Relaxed crystal structures

V2Mn3Ge (P-3m1), relaxed in r2SCAN:
{"group": "P-3m1", "cell": {"a": 4.247, "c": 5.225}, "sites": [["Ge", "1a", 0, 0, 0], ["Mn", "1b", 0, 0, 0.5], ["Mn", "2d", "1/3", "2/3", 0.8181], ["V", "2d", "1/3", "2/3", 0.3225]]}

Ta2Mn3Ge (P-3m1), relaxed in r2SCAN:
{"group": "P-3m1", "cell": {"a": 4.221, "c": 5.198}, "sites": [["Ge", "1a", 0, 0, 0], ["Mn", "1b", 0, 0, 0.5], ["Mn", "2d", "1/3", "2/3", 0.8219], ["Ta", "2d", "1/3", "2/3", 0.3186]]}

V2Mn3Ge (Immm), relaxed in r2SCAN:
{"group": "Immm", "cell": {"a": 4.238, "b": 12.754, "c": 6.079}, "sites": [["V", "2a", 0, 0, 0], ["V", "2c", 0.5, 0.5, 0], ["V", "4h", 0, 0.3285, 0.5], ["Ge", "4g", 0, 0.334, 0], ["Mn", "4j", 0.5, 0, 0.2403], ["Mn", "8l", 0, 0.1632, 0.2431]]}

V2Mn3Ge (Cmmm), relaxed in r2SCAN:
{"group": "Cmmm", "cell": {"a": 4.17, "b": 12.562, "c": 3.177}, "sites": [["Ge", "2a", 0, 0, 0], ["V", "4i", 0, 0.3374, 0], ["Mn", "2c", 0.5, 0, 0.5], ["Mn", "4j", 0, 0.1695, 0.5]]}

V2Mn3Ge (P63/mmc), relaxed in r2SCAN:
{"group": "P6_3/mmc", "cell": {"a": 4.953, "c": 7.823}, "sites": [["V", "4f", "1/3", "2/3", 0.0579], ["Ge", "2a", 0, 0, 0], ["Mn", "6h", 0.8286, 0.6572, 0.25]]}
